Relaxed point defects in YSc5N6 (C2/m)

Each is one defect in a periodic cell, named by the atoms that it adds and removes. Nearby atoms may have rearranged, and its site needn't be the most stable one. Unless it was free, the lattice is the bulk crystal's, which may come from another functional.

Ru in place of one Y atom (N36RuSc30Y5, charge +3, atomic moments summing to 2 μB), loosely relaxed in r2SCAN:
72
Lattice="-8.4003 -4.8507 0.0001 -8.4003 4.8507 0.0001 3.7282 0 -10.5496" pbc="T T T"
N -3.779 -3.309 -9.305
N 1.956 0.002 -9.308
N -3.783 3.317 -9.313
N -6.495 -1.676 -9.224
N -0.911 -1.665 -9.211
N -9.412 0 -9.219
N -3.792 -0.004 -9.2
N -6.499 1.67 -9.218
N -0.912 1.653 -9.209
Sc -5.598 -3.226 -7.934
Sc -8.408 -1.649 -7.92
Sc -2.794 -1.622 -7.903
Sc -11.22 -0.003 -7.94
Sc -5.601 0.008 -7.913
Sc -0.023 0.001 -7.896
Sc -8.4 1.649 -7.922
Sc -2.79 1.618 -7.901
Sc -5.595 3.229 -7.947
N -1.828 -0.004 -6.658
N -7.497 -3.205 -6.641
N -10.312 -1.665 -6.64
N -4.677 -1.677 -6.633
N -13.014 -0.006 -6.634
N -7.415 -0.006 -6.622
N -10.316 1.664 -6.64
N -4.678 1.675 -6.633
N -7.498 3.206 -6.643
Sc -9.332 -3.234 -5.256
Sc -3.738 -3.23 -5.296
Sc -6.53 -1.618 -5.281
Y -9.341 -0.002 -5.292
Y -3.738 -0.001 -5.263
Y 1.863 -0.002 -5.279
Sc -6.537 1.617 -5.278
Sc -9.33 3.226 -5.262
Sc -3.736 3.233 -5.298
N -5.575 -3.211 -3.915
N -8.39 -1.675 -3.925
N -2.755 -1.665 -3.918
N -11.246 0.001 -3.897
N -5.663 0.002 -3.933
N -0.059 0.003 -3.921
N -8.391 1.672 -3.926
N -2.758 1.659 -3.918
N -5.573 3.203 -3.918
Sc -10.283 -1.619 -2.662
Sc -13.05 -0.003 -2.658
Sc -10.274 1.623 -2.655
Sc -7.474 -3.23 -2.614
Sc -4.67 -1.652 -2.64
Sc -7.473 -0.01 -2.636
Sc -1.854 -0.004 -2.616
Sc -4.663 1.646 -2.639
Sc -7.475 3.224 -2.623
N -12.156 -1.658 -1.352
N -9.285 -0.003 -1.354
N -6.569 -1.674 -1.341
N -3.662 -0.002 -1.335
N -12.16 1.663 -1.349
N -6.573 1.677 -1.335
N -9.295 3.3 -1.26
N -9.283 -3.325 -1.238
N -15.028 -0.003 -1.249
Ru -8.401 -4.844 -0.005
Sc -8.396 -1.635 0.001
Y -11.205 -0.002 -0.004
Y -5.602 0 -0.003
Sc -14.014 1.606 -0.002
Sc -8.4 1.637 -0.011
Sc -2.783 1.605 0
Sc -11.181 3.242 -0.007
Sc -5.619 3.246 -0.005

Ru in place of one Y atom (N36RuSc30Y5, atomic moments summing to 0.9 μB), loosely relaxed in r2SCAN:
72
Lattice="-8.4003 -4.8507 0.0001 -8.4003 4.8507 0.0001 3.7282 0 -10.5496" pbc="T T T"
Sc -4.668 -1.668 -10.548
N 1.894 0.003 -9.266
N -3.753 3.264 -9.274
N -3.731 -3.22 -9.233
N -6.504 -1.679 -9.229
N -0.907 -1.653 -9.197
N -9.408 0.004 -9.219
N -3.782 0.007 -9.199
N -6.509 1.673 -9.224
N -0.914 1.656 -9.205
Sc -5.574 -3.246 -7.974
Sc -11.244 0.005 -7.979
Sc -8.408 -1.649 -7.914
Sc -2.808 -1.641 -7.926
Sc -5.59 -0.003 -7.918
Sc -0.011 -0.007 -7.914
Sc -8.407 1.645 -7.919
Sc -2.806 1.63 -7.913
Sc -5.59 3.23 -7.949
N -13.024 -0.003 -6.654
N -7.503 -3.192 -6.619
N -10.296 -1.667 -6.626
N -4.695 -1.66 -6.624
N -7.412 -0.005 -6.631
N -1.812 0.003 -6.633
N -10.299 1.669 -6.616
N -4.688 1.664 -6.64
N -7.494 3.202 -6.634
Sc -3.737 -3.234 -5.287
Sc -6.531 -1.623 -5.29
Y -9.34 -0.001 -5.293
Y -3.727 -0.002 -5.267
Sc -6.543 1.62 -5.267
Sc -0.938 1.618 -5.276
Sc -9.335 3.231 -5.27
Sc -3.735 3.231 -5.281
Y -6.534 4.849 -5.278
N -5.577 -3.202 -3.922
N -8.385 -1.666 -3.915
N -2.773 -1.672 -3.94
N -11.256 -0.005 -3.925
N -5.656 0.003 -3.928
N -0.047 0.001 -3.906
N -8.378 1.657 -3.932
N -2.777 1.666 -3.931
N -5.569 3.187 -3.936
Sc -7.482 -3.233 -2.609
Sc -10.267 -1.633 -2.642
Sc -4.665 -1.646 -2.635
Sc -13.06 0.004 -2.645
Sc -7.478 0.001 -2.641
Sc -1.826 -0.007 -2.58
Sc -10.265 1.638 -2.629
Sc -4.665 1.645 -2.639
Sc -7.498 3.245 -2.585
N -12.158 -1.658 -1.352
N -9.286 -0.009 -1.361
N -12.166 1.65 -1.36
N -9.319 -3.267 -1.283
N -6.565 -1.677 -1.333
N -14.964 -0.006 -1.292
N -3.66 -0.007 -1.339
N -6.571 1.678 -1.327
N -9.341 3.217 -1.324
Sc -5.653 -3.265 -0.003
Y -11.196 0.004 -0.005
Y -5.6 -0.006 -0.006
Sc -2.773 1.598 0
Sc -8.407 1.666 -0.008
Sc -11.147 3.261 -0.004
Sc -5.627 3.251 -0.008
Ru -8.399 4.849 -0.004

Ru in place of one Y atom (N36RuSc30Y5, charge +2, atomic moments summing to 2.7 μB), loosely relaxed in r2SCAN:
72
Lattice="-8.4003 -4.8507 0.0001 -8.4003 4.8507 0.0001 3.7282 0 -10.5496" pbc="T T T"
N -3.783 -3.312 -9.31
N 1.954 0.001 -9.306
N -3.781 3.309 -9.31
N -6.499 -1.678 -9.225
N -0.91 -1.663 -9.21
N -9.416 -0.002 -9.22
N -3.79 0.001 -9.198
N -6.503 1.674 -9.224
N -0.913 1.655 -9.204
Sc -5.598 -3.223 -7.935
Sc -8.403 -1.646 -7.925
Sc -2.794 -1.62 -7.896
Sc -11.221 0.001 -7.937
Sc -5.604 -0.002 -7.919
Sc -0.024 0.002 -7.893
Sc -8.402 1.646 -7.919
Sc -2.79 1.618 -7.905
Sc -5.597 3.225 -7.945
N -1.826 -0.005 -6.657
N -7.496 -3.204 -6.644
N -10.308 -1.663 -6.636
N -4.678 -1.675 -6.636
N -13.02 -0.005 -6.639
N -7.414 -0.003 -6.619
N -10.313 1.663 -6.636
N -4.681 1.676 -6.63
N -7.494 3.203 -6.642
Sc -9.331 -3.232 -5.252
Sc -3.742 -3.233 -5.299
Sc -6.531 -1.613 -5.272
Y -9.337 -0.001 -5.29
Y -3.741 -0.001 -5.264
Y 1.861 -0.002 -5.279
Sc -6.538 1.611 -5.287
Sc -9.325 3.23 -5.259
Sc -3.737 3.23 -5.306
N -5.576 -3.208 -3.917
N -8.387 -1.677 -3.928
N -2.756 -1.664 -3.923
N -11.249 0.002 -3.898
N -5.663 0.001 -3.934
N -0.055 0.002 -3.915
N -8.391 1.671 -3.922
N -2.761 1.659 -3.923
N -5.574 3.203 -3.915
Sc -10.28 -1.622 -2.655
Sc -13.049 -0.005 -2.662
Sc -10.276 1.618 -2.664
Sc -7.474 -3.228 -2.613
Sc -4.667 -1.649 -2.643
Sc -7.472 -0.001 -2.631
Sc -1.854 -0.004 -2.618
Sc -4.666 1.644 -2.635
Sc -7.473 3.221 -2.623
N -12.157 -1.659 -1.355
N -9.288 -0.004 -1.356
N -6.565 -1.678 -1.335
N -15.025 -0.004 -1.251
N -3.66 -0.001 -1.334
N -12.16 1.662 -1.35
N -6.569 1.677 -1.334
N -9.29 -3.31 -1.248
N -9.289 3.307 -1.249
Sc -14.016 -1.602 -0.001
Sc -8.396 -1.638 -0.004
Sc -2.782 -1.606 -0.007
Y -11.207 -0.003 0.001
Y -5.6 0.001 -0.005
Ru 0 -0.001 -0.004
Sc -14.015 1.602 -0.001
Sc -8.4 1.635 -0.006
Sc -2.782 1.601 -0.008

Ru in place of one Y atom (N36RuSc30Y5, charge +2, atomic moments summing to 2.7 μB), relaxed in HSE06:
72
Lattice="-8.4003 -4.8507 0.0001 -8.4003 4.8507 0.0001 3.7282 0 -10.5496" pbc="T T T"
Y -7.475 0 -10.548
N -3.79 -3.324 -9.321
N 1.969 -0.002 -9.318
N -3.79 3.32 -9.32
N -6.5 -1.677 -9.223
N -0.912 -1.663 -9.213
N -9.413 -0.003 -9.224
N -3.789 0.001 -9.204
N -6.5 1.676 -9.221
N -0.917 1.657 -9.207
Sc -5.598 -3.229 -7.938
Sc -8.403 -1.645 -7.923
Sc -2.792 -1.615 -7.894
Sc -11.221 0.002 -7.941
Sc -5.6 -0.002 -7.92
Sc -0.026 0.002 -7.892
Sc -8.402 1.645 -7.923
Sc -2.79 1.616 -7.902
Sc -5.597 3.231 -7.941
N -1.829 -0.005 -6.658
N -7.495 -3.207 -6.645
N -10.312 -1.663 -6.638
N -4.675 -1.678 -6.636
N -13.015 -0.003 -6.633
N -7.413 0 -6.617
N -10.313 1.663 -6.639
N -4.68 1.676 -6.628
N -7.496 3.203 -6.642
Sc -9.332 -3.233 -5.253
Sc -3.74 -3.236 -5.299
Sc -6.533 -1.614 -5.274
Y -9.336 -0.002 -5.294
Y -3.74 0 -5.261
Y 1.863 -0.001 -5.278
Sc -6.537 1.612 -5.284
Sc -9.329 3.233 -5.259
Sc -3.737 3.231 -5.305
N -5.575 -3.206 -3.917
N -8.389 -1.678 -3.93
N -2.756 -1.665 -3.92
N -11.245 0.002 -3.898
N -5.662 -0.002 -3.939
N -0.059 0 -3.922
N -8.395 1.675 -3.922
N -2.758 1.659 -3.921
N -5.575 3.205 -3.914
Sc -10.28 -1.618 -2.657
Sc -13.047 -0.004 -2.664
Sc -10.278 1.613 -2.665
Sc -7.474 -3.234 -2.617
Sc -4.668 -1.648 -2.637
Sc -7.474 -0.001 -2.634
Sc -1.853 -0.004 -2.614
Sc -4.667 1.642 -2.637
Sc -7.473 3.226 -2.62
N -12.154 -1.66 -1.351
N -9.287 -0.004 -1.351
N -6.569 -1.679 -1.337
N -3.661 0 -1.331
N -12.159 1.661 -1.345
N -6.57 1.675 -1.336
N -9.281 -3.322 -1.238
N -15.041 -0.001 -1.239
N -9.281 3.32 -1.238
Sc -14.021 -1.599 -0.004
Sc -8.396 -1.64 -0.003
Sc -2.779 -1.604 -0.006
Y -5.601 -0.002 -0.007
Ru 0 -0.001 -0.003
Sc -14.02 1.6 -0.002
Sc -8.4 1.638 -0.006
Sc -2.778 1.596 -0.004

Ru in place of one Y atom (N36RuSc30Y5, charge +1, atomic moments summing to 1.9 μB), relaxed in HSE06:
72
Lattice="-8.4003 -4.8507 0.0001 -8.4003 4.8507 0.0001 3.7282 0 -10.5496" pbc="T T T"
Sc -1.902 -3.25 -10.545
Sc -1.901 3.248 -10.546
N -3.753 -3.262 -9.269
N 1.989 -0.004 -9.334
N -3.75 3.257 -9.269
N -6.506 -1.68 -9.224
N -0.904 -1.655 -9.209
N -9.409 0 -9.225
N -3.782 0.002 -9.197
N -6.506 1.676 -9.222
N -0.91 1.654 -9.206
Sc -11.239 0.002 -7.97
Sc -5.586 -3.227 -7.941
Sc -8.405 -1.648 -7.919
Sc -2.808 -1.63 -7.91
Sc -5.593 -0.001 -7.924
Sc -0.031 -0.001 -7.894
Sc -8.405 1.646 -7.92
Sc -2.806 1.63 -7.918
Sc -5.584 3.23 -7.944
N -7.494 -3.207 -6.642
N -10.3 -1.669 -6.621
N -4.683 -1.672 -6.636
N -13.021 -0.003 -6.644
N -7.411 0.001 -6.619
N -1.814 -0.006 -6.647
N -10.301 1.668 -6.621
N -4.689 1.67 -6.628
N -7.494 3.204 -6.641
Sc -3.734 -3.234 -5.291
Sc -6.534 -1.614 -5.274
Y -9.34 -0.004 -5.298
Y -3.729 0 -5.262
Sc -6.539 1.612 -5.282
Sc -0.942 1.618 -5.261
Sc -9.339 3.231 -5.266
Sc -3.73 3.23 -5.296
Y -6.534 4.849 -5.279
N -5.578 -3.206 -3.916
N -8.383 -1.674 -3.928
N -2.772 -1.671 -3.935
N -11.256 0.003 -3.911
N -5.657 -0.004 -3.94
N -0.049 0.001 -3.915
N -8.39 1.67 -3.921
N -2.773 1.666 -3.936
N -5.577 3.203 -3.914
Sc -13.04 -0.002 -2.665
Sc -7.487 -3.233 -2.613
Sc -10.266 -1.633 -2.638
Sc -4.667 -1.648 -2.636
Sc -7.476 -0.001 -2.636
Sc -1.831 -0.004 -2.588
Sc -10.264 1.628 -2.645
Sc -4.667 1.645 -2.636
Sc -7.486 3.225 -2.616
N -12.162 -1.657 -1.351
N -9.287 -0.005 -1.362
N -9.322 -3.26 -1.288
N -6.567 -1.678 -1.334
N -3.661 -0.003 -1.334
N -12.169 1.653 -1.348
N -6.568 1.677 -1.333
N -9.319 3.26 -1.288
N -15.058 0.001 -1.225
Sc -8.398 -1.662 -0.003
Y -11.195 0.001 -0.002
Y -5.601 -0.003 -0.008
Ru 0 -0.001 -0.004
Sc -2.771 1.6 -0.012
Sc -8.404 1.66 -0.004
Sc -11.171 3.247 -0.012

Ru in place of one Y atom (N36RuSc30Y5, atomic moments summing to 0.9 μB), relaxed in HSE06:
72
Lattice="-8.4003 -4.8507 0.0001 -8.4003 4.8507 0.0001 3.7282 0 -10.5496" pbc="T T T"
N 1.9 0.001 -9.271
N -3.756 3.267 -9.275
N -3.73 -3.218 -9.233
N -6.503 -1.679 -9.227
N -0.907 -1.651 -9.199
N -9.408 0.001 -9.222
N -3.783 0.005 -9.198
N -6.505 1.676 -9.222
N -0.913 1.657 -9.207
Sc -5.576 -3.25 -7.973
Sc -11.245 0.003 -7.98
Sc -8.407 -1.647 -7.915
Sc -2.807 -1.642 -7.923
Sc -5.592 -0.002 -7.916
Sc -0.011 -0.006 -7.912
Sc -8.408 1.645 -7.924
Sc -2.805 1.629 -7.917
Sc -5.592 3.232 -7.944
N -7.503 -3.194 -6.62
N -10.296 -1.67 -6.627
N -4.693 -1.663 -6.623
N -13.022 -0.002 -6.647
N -7.416 -0.004 -6.626
N -1.816 0.004 -6.632
N -10.297 1.669 -6.617
N -4.685 1.665 -6.636
N -7.496 3.2 -6.633
Sc -3.734 -3.234 -5.289
Sc -6.53 -1.622 -5.29
Y -9.344 -0.001 -5.292
Y -3.729 -0.002 -5.265
Y 1.864 -0.002 -5.28
Sc -6.541 1.619 -5.267
Sc -0.939 1.615 -5.271
Sc -9.337 3.231 -5.268
Sc -3.733 3.233 -5.287
N -5.576 -3.204 -3.925
N -8.386 -1.669 -3.922
N -2.775 -1.672 -3.941
N -11.257 -0.008 -3.925
N -5.656 0.001 -3.931
N -0.049 -0.002 -3.912
N -8.379 1.659 -3.935
N -2.776 1.667 -3.931
N -5.569 3.192 -3.938
Sc -7.48 -3.235 -2.613
Sc -10.267 -1.632 -2.641
Sc -4.664 -1.648 -2.634
Sc -13.061 0.003 -2.645
Sc -7.48 -0.001 -2.64
Sc -1.827 -0.006 -2.578
Sc -10.264 1.638 -2.635
Sc -4.664 1.644 -2.643
Sc -7.496 3.247 -2.585
N -12.158 -1.66 -1.351
N -9.289 -0.009 -1.36
N -12.165 1.648 -1.359
N -9.316 -3.27 -1.283
N -6.566 -1.679 -1.336
N -14.972 -0.004 -1.287
N -3.664 -0.004 -1.336
N -6.569 1.676 -1.331
N -9.342 3.215 -1.325
Sc -8.397 -1.67 -0.001
Sc -2.748 -1.587 -0.006
Y -11.197 0.004 -0.005
Y -5.604 -0.007 -0.003
Ru 0 -0.001 -0.005
Sc -14.052 1.584 -0.002
Sc -2.772 1.597 0
Sc -8.403 1.667 -0.008
Sc -5.628 3.251 -0.007

Ru in place of one Y atom (N36RuSc30Y5, charge -1), relaxed in HSE06:
72
Lattice="-8.4003 -4.8507 0.0001 -8.4003 4.8507 0.0001 3.7282 0 -10.5496" pbc="T T T"
Sc 0.988 -1.581 -10.547
Sc 0.986 1.578 -10.547
N -3.732 -3.221 -9.234
N -6.502 -1.683 -9.228
N -0.913 -1.653 -9.199
N -9.41 0.001 -9.223
N -3.783 0 -9.2
N 1.841 -0.001 -9.227
N -6.506 1.678 -9.227
N -0.915 1.654 -9.198
N -3.727 3.216 -9.235
Sc -5.576 -3.26 -7.982
Sc -11.249 -0.002 -7.988
Sc -5.577 3.251 -7.974
Sc -8.411 -1.654 -7.922
Sc -2.809 -1.645 -7.928
Sc -5.59 -0.004 -7.911
Sc 0.001 -0.005 -7.925
Sc -8.407 1.645 -7.924
Sc -2.81 1.639 -7.928
N -13.022 -0.002 -6.651
N -7.506 -3.19 -6.612
N -10.293 -1.671 -6.622
N -4.692 -1.661 -6.629
N -7.418 -0.001 -6.633
N -1.814 -0.001 -6.623
N -10.297 1.668 -6.619
N -4.691 1.659 -6.627
N -7.504 3.191 -6.616
Sc -3.735 -3.235 -5.285
Sc -6.534 -1.627 -5.281
Y -9.344 0 -5.291
Y -3.729 -0.002 -5.266
Y 1.864 -0.002 -5.28
Sc -6.537 1.624 -5.276
Sc -0.939 1.614 -5.276
Sc -9.336 3.233 -5.272
Sc -3.731 3.233 -5.282
N -5.569 -3.195 -3.941
N -8.379 -1.661 -3.931
N -2.775 -1.67 -3.939
N -11.258 -0.001 -3.934
N -5.654 -0.002 -3.923
N -0.049 -0.001 -3.906
N -8.379 1.658 -3.929
N -2.777 1.668 -3.936
N -5.565 3.188 -3.945
Sc -7.495 -3.253 -2.583
Sc -10.262 -1.641 -2.63
Sc -4.664 -1.648 -2.635
Sc -13.072 0.003 -2.631
Sc -7.482 0.002 -2.645
Sc -1.822 0 -2.569
Sc -10.262 1.643 -2.63
Sc -4.66 1.651 -2.636
Sc -7.495 3.257 -2.575
N -12.156 -1.657 -1.359
N -9.289 -0.002 -1.357
N -12.158 1.651 -1.359
N -9.345 -3.218 -1.323
N -6.565 -1.68 -1.331
N -14.913 -0.002 -1.33
N -3.662 -0.004 -1.335
N -6.568 1.68 -1.329
N -9.34 3.219 -1.323
Sc -8.398 -1.676 -0.006
Sc -14.058 -1.581 -0.01
Y -11.2 -0.002 -0.007
Y -5.601 -0.001 0
Ru 0 -0.001 -0.004
Sc -14.059 1.578 -0.01
Sc -8.401 1.673 -0.002

Ru in place of one Y atom (N36RuSc30Y5, charge +3), loosely relaxed in HSE06:
72
Lattice="-8.4003 -4.8507 0.0001 -8.4003 4.8507 0.0001 3.7282 0 -10.5496" pbc="T T T"
Ru -4.677 -4.831 -10.546
Sc -4.649 -1.604 -10.486
Sc 0.951 -1.601 -10.543
Y -7.467 0.001 -10.537
Y -1.872 0.002 -10.542
Sc -10.293 1.604 -10.535
Sc 0.912 1.593 -10.487
N -3.869 3.459 -9.401
N -3.76 -3.259 -9.255
N -6.494 -1.687 -9.227
N -0.914 -1.661 -9.189
N -9.418 -0.007 -9.209
N -3.79 0.002 -9.2
N 1.893 0.003 -9.246
N -6.492 1.683 -9.196
N -0.913 1.664 -9.203
Sc -5.599 -3.228 -7.934
Sc -8.416 -1.633 -7.893
Sc -2.79 -1.629 -7.881
Sc -11.207 0.039 -7.923
Sc -5.599 0.021 -7.897
Sc -0.011 -0.004 -7.88
Sc -8.402 1.645 -7.915
Sc -5.631 3.248 -7.923
Sc -2.77 1.586 -7.849
N -7.506 -3.194 -6.608
N -10.32 -1.658 -6.644
N -4.685 -1.674 -6.596
N -13.006 -0.002 -6.622
N -7.41 -0.004 -6.616
N -1.83 0.009 -6.644
N -10.319 1.664 -6.62
N -4.668 1.677 -6.636
N -7.497 3.205 -6.624
Sc -3.743 -3.23 -5.286
Sc -6.534 -1.614 -5.283
Y -9.327 0.001 -5.28
Y -3.741 -0.001 -5.253
Sc -3.751 3.236 -5.305
Y -6.534 4.849 -5.267
Sc -9.324 -3.237 -5.221
Sc -6.539 1.617 -5.245
Sc -9.327 3.227 -5.249
N -5.579 -3.204 -3.896
N -8.404 -1.678 -3.89
N -2.752 -1.659 -3.896
N -11.239 -0.009 -3.885
N -5.657 0.002 -3.915
N -0.061 0.009 -3.898
N -8.389 1.673 -3.931
N -2.75 1.657 -3.88
N -5.565 3.192 -3.92
Sc -10.31 -1.574 -2.683
Sc -7.422 -3.244 -2.621
Sc -4.668 -1.645 -2.614
Sc -1.869 -0.055 -2.621
Sc -13.064 0.002 -2.643
Sc -7.472 -0.017 -2.631
Sc -10.277 1.627 -2.639
Sc -4.657 1.636 -2.628
Sc -7.475 3.23 -2.594
N -12.149 -1.664 -1.327
N -6.584 -1.68 -1.328
N -14.961 -0.001 -1.281
N -9.28 -0.012 -1.33
N -3.648 0.01 -1.318
N -12.159 1.66 -1.34
N -6.578 1.687 -1.305
N -9.313 3.255 -1.273
N -9.179 -3.496 -1.099
Sc -14.009 -1.585 -0.029
Sc -8.417 1.632 -0.029
